Relaxed surfaces of MgCoB4 (Pbam)

Miller indices refer to the conventional cell with roughly a = 5.8 Å, b = 11.2 Å, c = 3.1 Å. A slab's termination, or an adsorbate's site, needn't be the most stable one. Unless it was free, the lattice is the bulk crystal's, which may come from another functional.

A (211) slab (80 B, 20 Co and 20 Mg atoms), relaxed in r2SCAN:
120
Lattice="8.5227 0 0 2.2989 11.3305 0 0 0 23.774" pbc="T T F"
B 7.702 5.674 7.3
B 6.796 11.213 7.347
B 0.425 0.073 7.396
B 4.299 1.491 7.401
B 3.878 5.583 7.375
B 7.46 7.311 7.368
Mg 6.82 1.171 7.521
Co 5.829 6.228 7.515
Mg 1.517 6.823 7.509
Co 2.6 0.459 7.582
B 3.17 8.585 7.603
B 8.565 3.053 7.705
B 3.923 7.145 7.819
Mg 5.792 9.021 7.795
Mg 2.596 3.267 7.854
B 3.594 10.125 7.894
B 0.756 1.583 7.966
B 4.738 4.369 7.997
B 8.859 4.675 7.97
Co 10.082 9.7 8.021
Co 6.897 3.981 8.124
B 8.307 8.543 8.103
B 7.966 10.274 8.073
B 5.095 2.738 8.182
B 1.963 1.218 9.32
B 1.391 5.096 9.312
B 5.493 5.279 9.326
B 5.158 6.984 9.278
B 4.544 10.748 9.274
B 8.916 10.957 9.386
Co 0.259 0.059 9.549
Co 3.424 5.79 9.453
B 9.466 8.199 9.463
B 6.249 2.607 9.571
Mg 4.483 0.771 9.693
Mg 7.724 6.391 9.663
B 1.647 6.719 10.013
Mg 3.457 8.612 10.049
Co 7.685 9.272 10.034
B 6.957 1.128 10.114
Mg 8.716 2.907 10.091
Co 4.482 3.576 10.131
B 9.797 9.728 10.149
B 2.336 4.033 10.218
B 6.5 4.262 10.222
B 5.905 8.151 10.292
B 5.614 9.899 10.282
B 2.714 2.359 10.367
B 2.864 6.575 11.337
B 8.184 0.794 11.387
B 3.222 4.905 11.395
B 2.252 10.367 11.381
B 7.554 4.679 11.5
Co 9.606 5.364 11.504
B 6.588 10.556 11.513
B 7.123 7.809 11.55
Co 8.727 10.989 11.598
Mg 2.128 0.349 11.704
B 3.919 2.218 11.657
Mg 5.383 6.03 11.667
Mg 6.392 2.514 12.107
B 7.855 6.325 12.117
Mg 9.647 8.195 12.07
B 4.651 0.735 12.224
Co 5.347 8.885 12.176
Co 2.168 3.179 12.27
B 4.22 3.864 12.274
B 7.486 9.317 12.261
B 8.911 1.968 12.437
B 8.552 3.639 12.379
B 3.591 7.749 12.387
B 3.299 9.507 12.393
B 9.061 6.184 13.407
B 5.87 0.392 13.482
B 8.46 9.975 13.492
B 5.275 4.281 13.552
B 0.915 4.51 13.556
Co 7.293 4.967 13.643
B 4.276 10.146 13.625
Mg 3.059 5.636 13.683
B 4.817 7.416 13.661
Co 6.388 10.602 13.74
Mg 10.616 11.262 13.725
B 1.605 1.824 13.761
Mg 4.05 2.152 14.111
Mg 7.291 7.773 14.081
B 5.526 5.936 14.203
Co 2.992 8.484 14.225
B 2.309 0.344 14.311
Co 8.351 2.753 14.321
B 6.281 3.264 14.448
B 5.157 8.916 14.388
B 6.616 1.559 14.496
B 1.861 3.447 14.462
B 9.811 7.326 14.454
B 9.529 9.126 14.5
B 6.679 5.805 15.592
B 3.468 0.001 15.671
Co 4.877 4.563 15.651
B 6.108 9.6 15.701
B 2.915 3.868 15.804
B 7.036 4.175 15.777
B 2.495 6.961 15.808
Co 3.991 10.174 15.753
Mg 9.179 5.277 15.92
B 10.479 9.748 15.88
B 7.852 1.398 15.955
Mg 8.282 10.852 15.979
B 3.209 5.491 16.069
Co 9.174 8.084 16.192
B 2.38 11.289 16.171
Mg 1.735 1.72 16.265
Co 5.945 2.316 16.259
Mg 4.955 7.372 16.253
B 4.315 1.233 16.406
B 7.897 2.96 16.399
B 7.476 7.052 16.373
B 2.827 8.47 16.378
B 7.277 8.66 16.427
B 4.073 2.869 16.474

A (041) slab (80 B, 20 Co and 20 Mg atoms), relaxed in r2SCAN:
120
Lattice="5.7836 0 0 0 16.7515 0 0 0 23.7243" pbc="T T F"
B 4.204 3.902 7.334
B 4.472 12.278 7.334
B 0.057 3.92 7.37
B 3.536 8.251 7.357
B 2.835 12.296 7.37
B 5.14 16.627 7.357
Mg 5.038 6.321 7.464
Mg 3.637 14.696 7.464
Co 5.046 2.095 7.57
Co 3.63 10.471 7.57
B 0.747 8.27 7.663
B 2.145 16.646 7.663
Mg 2.149 2.556 7.789
Mg 0.743 10.932 7.789
B 3.682 0.385 7.874
B 0.695 0.575 7.944
B 4.994 8.761 7.874
B 2.196 8.951 7.944
B 3.008 4.868 8.032
Co 2.095 6.862 8.035
B 5.668 13.243 8.032
Co 0.797 15.238 8.035
B 1.231 4.904 8.108
B 1.661 13.28 8.108
B 4.07 1.549 9.224
B 4.605 9.925 9.224
B 0.161 1.613 9.304
B 2.731 9.989 9.304
B 3.548 5.895 9.351
B 5.127 14.271 9.351
B 0.772 6.029 9.486
Co 3.653 8.103 9.524
B 2.12 14.405 9.486
Co 5.022 16.479 9.524
Mg 5.073 3.99 9.654
Mg 3.602 12.365 9.654
Co 2.096 4.425 10.029
B 4.994 6.451 10.017
Co 0.796 12.801 10.029
B 3.682 14.827 10.017
Mg 2.138 0.165 10.055
Mg 0.753 8.541 10.055
B 3.014 2.462 10.234
B 2.232 6.587 10.165
B 5.662 10.838 10.234
B 0.66 14.963 10.165
B 1.218 2.522 10.317
B 1.673 10.898 10.317
B 4.57 7.595 11.304
B 4.105 15.971 11.304
B 2.745 7.657 11.391
B 0.147 16.033 11.391
B 3.546 3.528 11.457
B 5.129 11.903 11.457
B 0.791 3.671 11.596
Co 3.678 5.715 11.564
B 2.101 12.046 11.596
Co 4.998 14.091 11.564
Mg 5.054 1.603 11.661
Mg 3.622 9.979 11.661
B 4.993 4.1 12.128
Mg 0.73 6.168 12.063
B 3.683 12.476 12.128
Mg 2.162 14.544 12.063
Co 2.106 2.056 12.16
Co 0.786 10.431 12.16
B 3.039 0.114 12.334
B 2.237 4.244 12.267
B 5.637 8.49 12.334
B 0.655 12.619 12.267
B 1.213 0.176 12.42
B 1.679 8.552 12.42
B 4.565 5.249 13.407
B 4.11 13.625 13.407
B 2.77 5.309 13.49
B 0.122 13.685 13.49
B 3.551 1.184 13.559
B 5.124 9.56 13.559
B 0.79 1.32 13.707
Co 3.688 3.346 13.695
Mg 3.645 7.606 13.669
B 2.102 9.696 13.707
Co 4.988 11.722 13.695
Mg 5.03 15.982 13.669
Mg 0.71 3.782 14.071
Mg 2.182 12.157 14.071
B 5.012 1.742 14.238
Co 0.762 8.043 14.2
B 3.664 10.118 14.238
Co 2.13 16.419 14.2
B 2.236 1.876 14.373
B 5.623 6.158 14.421
B 0.656 10.252 14.373
B 3.053 14.533 14.421
B 1.714 6.222 14.5
B 1.178 14.598 14.5
B 4.553 2.867 15.616
B 4.123 11.243 15.616
Co 3.688 0.909 15.689
B 2.776 2.904 15.692
Co 4.987 9.285 15.689
B 0.116 11.279 15.692
B 5.088 7.196 15.78
B 2.102 7.386 15.85
B 3.587 15.572 15.78
B 0.79 15.762 15.85
Mg 3.634 5.215 15.935
Mg 5.041 13.591 15.935
B 3.639 7.876 16.062
B 5.037 16.252 16.062
Co 0.738 5.676 16.154
Co 2.154 14.052 16.154
Mg 0.745 1.45 16.26
Mg 2.146 9.826 16.26
B 1.58 3.869 16.39
B 5.727 3.851 16.355
B 0.644 7.896 16.367
B 1.312 12.245 16.39
B 2.948 12.227 16.355
B 2.248 16.271 16.367

A (111) slab (64 B, 16 Co and 16 Mg atoms), relaxed in r2SCAN with the first 36 atoms held:
96
Lattice="6.5762 0 0 1.4897 11.465 0 0 0 25.0397" pbc="T T F"
B 4.333 1.562 10.58
B 3.428 4.2 10.728
B 5.292 0.124 10.759
B 2.955 5.83 10.868
Co 5.434 8.272 11.021
Mg 4.248 11.024 11.04
B 4.703 3.189 11.189
B 2.16 9.562 11.348
Co 1.401 4.483 11.501
B 1.79 11.285 11.567
B 3.914 7.018 11.696
Co 2.813 2.356 11.763
B 3.544 8.741 11.916
B 6.087 3.65 12.075
Mg 1.456 7.28 12.224
Co 6.846 10.032 12.243
B 1.259 1.009 12.396
B 0.786 2.639 12.535
B 5.498 6.715 12.504
B 6.457 5.277 12.683
B 4.819 9.421 12.795
Mg 5.301 1.378 12.908
Mg 3.999 4.8 13.028
B 5.971 8.222 13.141
B 2.843 0.901 13.252
B 1.939 3.539 13.4
B 5.292 10.928 13.431
B 1.465 5.169 13.54
Co 3.944 7.611 13.693
Mg 2.758 10.363 13.712
B 3.214 2.528 13.861
B 7.247 8.901 14.02
Co 6.487 3.822 14.173
B 6.876 10.625 14.24
Co 1.324 1.695 14.435
B 2.425 6.357 14.368
B 1.877 8.003 7.424
B 2.812 6.675 7.625
B 2.657 11.136 7.555
Mg 1.774 2.88 7.699
B 2.184 9.573 7.682
Mg 6.963 6.168 7.76
B 0.289 0.92 8.044
B 5.923 2.251 8.03
B 4.799 4.816 8.148
B 4.412 6.443 8.2
Mg 4.48 0.298 8.432
B 6.162 3.867 8.402
Co 7.005 8.82 8.514
B 3.664 10.269 8.564
Co 2.905 5.159 8.839
B 1.828 0.488 8.887
B 5.396 7.659 8.953
Co 4.36 3.02 9.062
B 5.055 9.421 9.086
B 0.986 4.356 9.365
Co 1.75 10.705 9.526
Mg 3.038 8.043 9.587
B 2.791 1.691 9.667
B 2.277 3.317 9.864
B 6.981 7.349 9.89
B 1.356 5.933 10.043
B 6.293 10.1 10.075
Mg 6.827 2.032 10.29
Mg 5.486 5.463 10.404
B 7.446 8.9 10.489
B 2.044 8.073 14.577
B 4.586 2.996 14.735
Mg 6.493 6.598 14.806
Co 5.369 9.36 14.918
B 6.343 0.338 15.06
B 5.91 2.007 15.175
B 3.989 6.051 15.174
B 4.957 4.634 15.362
B 3.332 8.788 15.429
Mg 3.719 0.678 15.524
B 4.494 7.564 15.798
Mg 2.483 4.187 15.921
B 1.358 0.233 16.007
B 3.774 10.284 16.119
B 0.464 2.881 16.151
B 6.547 4.52 16.253
Co 2.355 7.018 16.343
Mg 7.829 9.704 16.531
B 1.743 1.854 16.62
Co 4.97 3.08 16.776
B 5.803 8.299 16.795
B 0.863 5.808 16.883
B 5.368 10.03 16.933
Co 6.318 1.072 16.969
B 7.155 7.39 17.144
B 3.22 2.259 17.275
Co 3.9 8.647 17.344
Mg 5.004 5.928 17.447
B 6.26 11.307 17.524
B 4.576 1.442 17.746

A (121) slab (80 B, 20 Co and 20 Mg atoms), relaxed in r2SCAN with the first 46 atoms held:
120
Lattice="6.5762 0 0 2.9794 12.4168 0 0 0 27.2499" pbc="T T F"
B 2.955 3.845 11.42
Co 2.813 0.26 11.546
B 6.309 8.158 11.608
Co 1.401 2.393 11.748
B 7.461 6.912 11.687
B 4.238 11.225 11.875
B 6.087 1.456 12.129
Co 5.434 6.197 12.095
B 0.786 0.37 12.362
B 3.914 4.827 12.485
Mg 8.281 11.475 12.454
B 6.782 9.493 12.553
B 2.16 7.387 12.692
Mg 4.248 8.88 12.706
B 5.823 10.935 12.688
B 6.457 2.914 13.074
Mg 1.456 4.969 13.056
B 3.544 6.463 13.07
B 5.498 4.357 13.209
Mg 3.999 2.374 13.308
B 8.366 9.022 13.277
B 1.939 1.063 13.4
B 6.193 12.393 13.633
Co 6.846 7.652 13.667
B 1.465 2.624 13.887
Co 4.303 11.456 14.013
B 4.819 6.937 14.075
Co 6.487 1.172 14.216
B 5.971 5.691 14.154
B 2.749 10.004 14.342
B 4.597 0.236 14.597
Co 3.944 4.977 14.562
B 8.852 11.566 14.829
Mg 6.791 10.255 14.921
B 2.425 3.607 14.952
B 5.292 8.272 15.021
B 7.247 6.166 15.159
Mg 2.758 7.66 15.173
B 4.333 9.715 15.155
B 4.968 1.694 15.541
Mg 6.543 3.748 15.523
B 2.054 5.242 15.538
B 4.009 3.136 15.676
B 6.876 7.802 15.744
Mg 2.51 1.154 15.775
B 3.428 12.259 15.868
Co 8.474 8.677 7.435
B 7.052 7.302 7.551
B 5.166 9.855 7.847
B 6.489 8.843 7.937
Mg 7.306 11.346 7.897
B 1.943 6.727 8.107
Mg 4.54 7.454 8.094
B 2.967 5.438 8.297
Mg 7.022 4.841 8.377
B 4.879 11.339 8.447
B 4.774 3.424 8.507
Co 3.396 10.037 8.73
B 6.093 2.463 8.802
B 4.478 5.055 8.883
Co 4.384 1.591 9.184
B 2.387 8.071 9.246
B 7.793 9.364 9.151
B 2.757 0.084 9.329
Co 2.926 3.702 9.318
B 0.992 2.725 9.558
Co 6.923 7.406 9.635
Mg 0.26 0.299 9.767
B 2.287 1.649 9.783
B 5.439 6.02 10.001
B 8.29 10.72 10.071
B 3.663 8.591 10.219
B 7.331 12.175 10.2
Mg 5.791 10.115 10.326
B 1.344 4.134 10.598
Mg 2.983 6.186 10.644
B 5.047 7.668 10.597
B 6.991 5.572 10.756
B 3.283 10.254 10.797
B 3.395 2.27 10.948
Mg 5.478 3.617 10.897
B 4.707 1.204 11.184
Co 8.349 8.87 11.175
B 4.717 11.161 16.083
Co 5.36 6.43 16.161
B 6.529 1.378 16.389
B 3.34 5.709 16.523
Co 2.819 10.256 16.517
Co 7.923 12.347 16.645
B 4.495 4.444 16.664
B 7.829 8.812 16.804
B 6.083 11.461 17.033
Co 2.461 3.735 17.067
Mg 5.324 9.017 17.312
B 7.422 10.387 17.288
B 0.883 2.393 17.417
B 3.806 7.091 17.449
Mg 7.761 6.352 17.571
B 2.87 8.51 17.606
B 5.74 4.909 17.756
Mg 4.859 2.486 17.977
B 7.121 3.972 18.058
B 3.41 0.533 18.155
B 2.422 1.872 18.156
B 5.39 6.571 18.299
Mg 3.985 12.223 18.343
Co 3.794 5.335 18.464
B 8.534 11.013 18.521
B 3.217 9.899 18.686
B 4.846 0.042 18.779
B 1.451 2.896 18.926
Co 7.888 8.963 18.919
Co 6.404 11.011 18.993
B 2.041 4.409 19.115
B 6.384 7.6 19.282
B 4.691 10.123 19.396
B 2.364 5.901 19.693
B 6 9.175 19.666
B 8.003 7.218 19.762
Mg 3.838 7.794 19.787
